Relaxed surfaces of YCu8 (R-3m)

Miller indices refer to the conventional cell with roughly a = 5.0 Å, c = 51.9 Å. A slab's termination, or an adsorbate's site, needn't be the most stable one. Unless it was free, the lattice is the bulk crystal's, which may come from another functional.

A (0001) slab (24 Cu and 3 Y atoms), relaxed in r2SCAN with the first 14 atoms held:
27
Lattice="4.9993 0 0 -2.4997 4.3295 0 0 0 30.1463" pbc="T T F"
Cu -1.228 2.177 6.374
Cu 1.228 2.177 6.374
Cu 0 4.304 6.374
Cu 0 0 6.535
Cu 2.5 1.443 8.264
Cu 0 1.45 8.614
Cu -1.244 3.605 8.614
Cu 1.244 3.605 8.614
Cu 0 0 10.656
Cu 0 2.886 10.663
Y 2.5 1.443 10.975
Cu 0 1.441 12.741
Cu -1.251 3.609 12.741
Cu 1.251 3.609 12.741
Cu 0 0 14.756
Y 2.5 1.443 14.848
Cu 0 2.886 14.754
Cu 0 1.443 16.784
Cu -1.25 3.608 16.784
Cu 1.25 3.608 16.784
Cu 0 0 18.791
Cu 0 2.886 18.791
Y 2.5 1.443 18.855
Cu 0 1.443 20.826
Cu -1.25 3.608 20.826
Cu 1.25 3.608 20.826
Cu 2.5 1.443 21.541

A (0001) slab (24 Cu and 3 Y atoms), relaxed in r2SCAN with the first 13 atoms held:
27
Lattice="4.9993 0 0 -2.4997 4.3295 0 0 0 30.1463" pbc="T T F"
Cu 2.5 1.443 6.087
Cu 0 1.443 6.79
Cu -1.25 3.608 6.79
Cu 1.25 3.608 6.79
Cu 0 0 8.824
Y 2.5 1.443 8.778
Cu 0 2.886 8.823
Cu 0 1.445 10.83
Cu -1.248 3.607 10.83
Cu 1.248 3.607 10.83
Cu 0 0 12.864
Y 2.5 1.443 12.868
Cu 0 2.886 12.872
Cu 0 1.442 14.897
Cu -1.251 3.608 14.897
Cu 1.251 3.608 14.897
Y 2.5 1.443 16.707
Cu 0 0 16.96
Cu 0 2.886 16.964
Cu 0 1.449 19.017
Cu -1.244 3.605 19.017
Cu 1.244 3.605 19.017
Cu 2.5 1.443 19.399
Cu 0 0 21.096
Cu -1.226 2.179 21.275
Cu 1.226 2.179 21.275
Cu 0 4.302 21.275

A (0001) slab with H added as an adsorbate (72 Cu, 1 H and 9 Y atoms), relaxed in r2SCAN with the first 39 atoms held:
82
Lattice="0 8.6591 0 -7.499 4.3295 0 0 0 30.1463" pbc="T T F"
Cu -2.5 1.443 6.087
Cu -4.999 5.773 6.087
Cu 0 5.773 6.087
Cu 0 1.443 6.79
Cu -6.249 3.608 6.79
Cu -3.749 3.608 6.79
Cu -1.25 3.608 6.79
Cu -2.5 5.773 6.79
Cu -6.249 7.938 6.79
Cu -3.75 7.938 6.79
Cu -1.25 7.938 6.79
Cu -4.999 10.102 6.79
Cu 0 0 8.824
Y -2.5 1.443 8.778
Cu -4.999 2.886 8.823
Cu 0 2.886 8.823
Cu -2.5 4.33 8.824
Y -4.999 5.773 8.778
Y 0 5.773 8.778
Cu -2.5 7.216 8.823
Cu -4.999 8.659 8.824
Cu 0 1.445 10.83
Cu -6.248 3.607 10.83
Cu -3.751 3.607 10.83
Cu -1.248 3.607 10.83
Cu -2.5 5.775 10.83
Cu -6.251 7.937 10.83
Cu -3.748 7.937 10.83
Cu -1.251 7.937 10.83
Cu -4.999 10.104 10.83
Cu 0 0 12.864
Y -2.5 1.443 12.868
Cu -4.999 2.886 12.872
Cu 0 2.886 12.872
Cu -2.5 4.33 12.864
Y -4.999 5.773 12.868
Y 0 5.773 12.868
Cu -2.5 7.216 12.872
Cu -4.999 8.659 12.864
Cu -0.001 1.443 14.889
Cu -6.25 3.609 14.888
Cu -3.748 3.609 14.888
Cu -1.25 3.609 14.889
Cu -2.499 5.772 14.889
Cu -6.249 7.937 14.889
Cu -3.75 7.937 14.889
Cu -1.25 7.938 14.889
Cu -4.999 10.101 14.888
Y -2.496 1.441 16.705
Y -4.999 5.777 16.705
Y -0.003 5.771 16.705
Cu -0.003 0.002 16.94
Cu -4.999 2.886 16.939
Cu 0 2.886 16.949
Cu -2.496 4.332 16.94
Cu -2.5 7.216 16.949
Cu -4.999 8.655 16.94
Cu -0.005 1.449 18.997
Cu -6.244 3.605 18.985
Cu -3.755 3.605 18.985
Cu -1.242 3.609 18.997
Cu -2.495 5.779 18.997
Cu -6.252 7.93 18.997
Cu -3.747 7.93 18.997
Cu -1.257 7.938 18.997
Cu -4.999 10.109 18.985
Cu -2.531 1.461 19.415
Cu -4.999 5.736 19.415
Cu -7.467 10.121 19.415
Cu -0.012 0.007 21.058
Cu -2.487 4.337 21.058
Cu -4.999 8.645 21.058
Cu -3.768 2.176 21.339
Cu -1.224 2.183 21.255
Cu -4.999 4.308 21.339
Cu -6.278 6.507 21.255
Cu -3.721 6.507 21.255
Cu -1.275 6.512 21.255
Cu -7.496 8.628 21.255
Cu -2.503 8.628 21.255
Cu -6.23 10.835 21.339
H -4.999 2.886 22.297

A (0001) slab with H added as an adsorbate (72 Cu, 1 H and 9 Y atoms), relaxed in r2SCAN with the first 39 atoms held:
82
Lattice="0 8.6591 0 -7.499 4.3295 0 0 0 30.1463" pbc="T T F"
Cu -2.5 1.443 6.087
Cu -4.999 5.773 6.087
Cu 0 5.773 6.087
Cu 0 1.443 6.79
Cu -6.249 3.608 6.79
Cu -3.749 3.608 6.79
Cu -1.25 3.608 6.79
Cu -2.5 5.773 6.79
Cu -6.249 7.938 6.79
Cu -3.75 7.938 6.79
Cu -1.25 7.938 6.79
Cu -4.999 10.102 6.79
Cu 0 0 8.824
Y -2.5 1.443 8.778
Cu -4.999 2.886 8.823
Cu 0 2.886 8.823
Cu -2.5 4.33 8.824
Y -4.999 5.773 8.778
Y 0 5.773 8.778
Cu -2.5 7.216 8.823
Cu -4.999 8.659 8.824
Cu 0 1.445 10.83
Cu -6.248 3.607 10.83
Cu -3.751 3.607 10.83
Cu -1.248 3.607 10.83
Cu -2.5 5.775 10.83
Cu -6.251 7.937 10.83
Cu -3.748 7.937 10.83
Cu -1.251 7.937 10.83
Cu -4.999 10.104 10.83
Cu 0 0 12.864
Y -2.5 1.443 12.868
Cu -4.999 2.886 12.872
Cu 0 2.886 12.872
Cu -2.5 4.33 12.864
Y -4.999 5.773 12.868
Y 0 5.773 12.868
Cu -2.5 7.216 12.872
Cu -4.999 8.659 12.864
Cu -6.251 3.609 14.892
Cu -3.749 3.613 14.885
Cu -1.249 3.611 14.893
Cu -7.495 5.773 14.885
Cu -2.499 5.772 14.891
Cu -6.249 7.938 14.891
Cu -3.751 7.935 14.893
Cu -1.248 7.934 14.885
Cu -5.003 10.1 14.885
Y -2.502 1.445 16.667
Y -4.995 5.778 16.706
Y -0.002 5.767 16.706
Cu -0.022 0.013 16.942
Cu -4.982 2.876 16.938
Cu -2.505 4.325 16.948
Cu -4.998 8.666 16.948
Cu -0.001 2.872 16.954
Cu -2.488 7.223 16.954
Cu -6.245 3.605 18.947
Cu -3.762 3.605 19.013
Cu -1.238 3.608 18.989
Cu -7.492 5.767 19.029
Cu -2.488 5.778 18.995
Cu -6.248 7.925 18.995
Cu -3.744 7.927 18.989
Cu -1.242 7.934 19.029
Cu -5.002 10.114 19.013
Cu -2.501 1.444 19.35
Cu -4.994 5.745 19.399
Cu -7.472 10.112 19.399
Cu -7.485 4.321 21.139
Cu -2.509 4.329 21.068
Cu -5.004 8.667 21.068
Cu -3.76 2.171 21.237
Cu -1.224 2.177 21.224
Cu -0.009 4.303 21.249
Cu -6.274 6.533 21.245
Cu -3.731 6.516 21.249
Cu -1.296 6.497 21.245
Cu -2.498 8.631 21.224
Cu -4.99 4.308 21.33
Cu -6.226 10.827 21.33
H -6.289 3.631 22.202

A (0001) slab with S added as an adsorbate (72 Cu, 1 S and 9 Y atoms), relaxed in r2SCAN with the first 39 atoms held:
82
Lattice="0 8.6591 0 -7.499 4.3295 0 0 0 30.1463" pbc="T T F"
Cu -2.5 1.443 6.087
Cu -4.999 5.773 6.087
Cu 0 5.773 6.087
Cu 0 1.443 6.79
Cu -6.249 3.608 6.79
Cu -3.749 3.608 6.79
Cu -1.25 3.608 6.79
Cu -2.5 5.773 6.79
Cu -6.249 7.938 6.79
Cu -3.75 7.938 6.79
Cu -1.25 7.938 6.79
Cu -4.999 10.102 6.79
Cu 0 0 8.824
Y -2.5 1.443 8.778
Cu -4.999 2.886 8.823
Cu 0 2.886 8.823
Cu -2.5 4.33 8.824
Y -4.999 5.773 8.778
Y 0 5.773 8.778
Cu -2.5 7.216 8.823
Cu -4.999 8.659 8.824
Cu 0 1.445 10.83
Cu -6.248 3.607 10.83
Cu -3.751 3.607 10.83
Cu -1.248 3.607 10.83
Cu -2.5 5.775 10.83
Cu -6.251 7.937 10.83
Cu -3.748 7.937 10.83
Cu -1.251 7.937 10.83
Cu -4.999 10.104 10.83
Cu 0 0 12.864
Y -2.5 1.443 12.868
Cu -4.999 2.886 12.872
Cu 0 2.886 12.872
Cu -2.5 4.33 12.864
Y -4.999 5.773 12.868
Y 0 5.773 12.868
Cu -2.5 7.216 12.872
Cu -4.999 8.659 12.864
Cu -0.009 1.446 14.889
Cu -6.251 3.609 14.889
Cu -3.744 3.605 14.894
Cu -1.254 3.61 14.886
Cu -2.503 5.771 14.888
Cu -6.249 7.941 14.888
Cu -3.753 7.94 14.886
Cu -1.257 7.944 14.889
Cu -4.994 10.099 14.894
Y -2.509 1.448 16.723
Y -4.992 5.761 16.677
Y -7.485 10.102 16.677
Cu -0.002 0.001 16.935
Cu -0.011 2.896 16.939
Cu -2.514 7.221 16.939
Cu -5.009 2.892 16.95
Cu -2.481 4.335 16.956
Cu -4.995 8.641 16.956
Cu -0.011 1.449 18.979
Cu -6.256 3.612 19.004
Cu -3.757 3.603 18.993
Cu -1.258 3.589 19.038
Cu -2.517 5.799 18.986
Cu -6.28 7.94 18.986
Cu -1.261 7.945 18.979
Cu -3.737 7.954 19.038
Cu -4.999 10.111 18.993
Cu -2.471 1.427 19.429
Cu -5.031 5.789 19.364
Cu -0.03 5.792 19.364
Cu -7.45 4.301 21.067
Cu -2.527 4.375 21.057
Cu -5.052 8.66 21.057
Cu -3.819 2.205 21.225
Cu -4.993 4.311 21.227
Cu -0.023 4.349 21.241
Cu -6.307 6.531 21.247
Cu -3.777 6.505 21.241
Cu -1.31 6.526 21.247
Cu -6.23 10.828 21.227
Cu -1.279 2.279 21.359
Cu -2.613 8.627 21.359
S -1.111 0.642 22.824

A (0001) slab with S added as an adsorbate (72 Cu, 1 S and 9 Y atoms), relaxed in r2SCAN with the first 42 atoms held:
82
Lattice="0 8.6591 0 -7.499 4.3295 0 0 0 30.1463" pbc="T T F"
Cu -3.771 2.177 6.374
Cu -1.228 2.177 6.374
Cu -4.999 4.304 6.374
Cu 0 4.304 6.374
Cu -6.271 6.507 6.374
Cu -3.728 6.507 6.374
Cu -1.272 6.507 6.374
Cu -2.5 8.634 6.374
Cu -6.227 10.837 6.374
Cu 0 0 6.535
Cu -2.5 4.33 6.535
Cu -4.999 8.659 6.535
Cu -2.5 1.443 8.264
Cu -4.999 5.773 8.264
Cu 0 5.773 8.264
Cu 0 1.45 8.614
Cu -6.244 3.605 8.614
Cu -3.755 3.605 8.614
Cu -1.244 3.605 8.614
Cu -2.5 5.779 8.614
Cu -6.255 7.934 8.614
Cu -3.744 7.934 8.614
Cu -1.255 7.934 8.614
Cu -4.999 10.109 8.614
Cu 0 0 10.656
Cu -4.999 2.886 10.663
Cu 0 2.886 10.663
Cu -2.5 4.33 10.656
Cu -2.5 7.216 10.663
Cu -4.999 8.659 10.656
Y -2.5 1.443 10.975
Y -4.999 5.773 10.975
Y 0 5.773 10.975
Cu 0 1.441 12.741
Cu -6.251 3.609 12.741
Cu -3.748 3.609 12.741
Cu -1.251 3.609 12.741
Cu -2.5 5.771 12.741
Cu -6.248 7.938 12.741
Cu -3.751 7.938 12.741
Cu -1.248 7.938 12.741
Cu -4.999 10.1 12.741
Cu -2.497 4.331 14.741
Cu -7.498 7.213 14.748
Cu -2.502 7.218 14.748
Cu -5.005 11.542 14.744
Y -2.499 1.444 14.824
Y -4.998 5.773 14.824
Y -0.002 5.772 14.836
Cu -5.004 8.661 14.756
Cu 0 8.654 14.756
Cu -0.005 1.441 16.772
Cu -6.242 3.605 16.774
Cu -3.747 3.609 16.754
Cu -1.262 3.607 16.765
Cu -2.507 5.763 16.765
Cu -6.264 7.939 16.774
Cu -3.754 7.934 16.772
Cu -1.256 7.924 16.774
Cu -4.998 10.11 16.774
Cu -4.96 2.909 18.776
Cu -0.049 2.914 18.783
Cu -2.488 4.336 18.795
Y -5.006 5.802 18.805
Cu -2.5 7.159 18.783
Cu -5.013 8.682 18.759
Y -2.478 10.081 18.805
Cu -7.486 12.965 18.759
Y -7.486 10.11 18.9
Cu -3.749 3.608 20.818
Cu -7.475 5.751 20.773
Cu -6.224 7.918 20.785
Cu -3.756 7.969 20.773
Cu -1.254 7.969 20.785
Cu -5.001 10.115 20.807
Cu -6.24 12.259 20.807
Cu -1.237 3.526 20.884
Cu -2.565 5.825 20.884
Cu -5.04 5.776 21.507
Cu -2.517 10.065 21.507
Cu -7.354 10.186 21.684
S -1.563 4.87 22.624
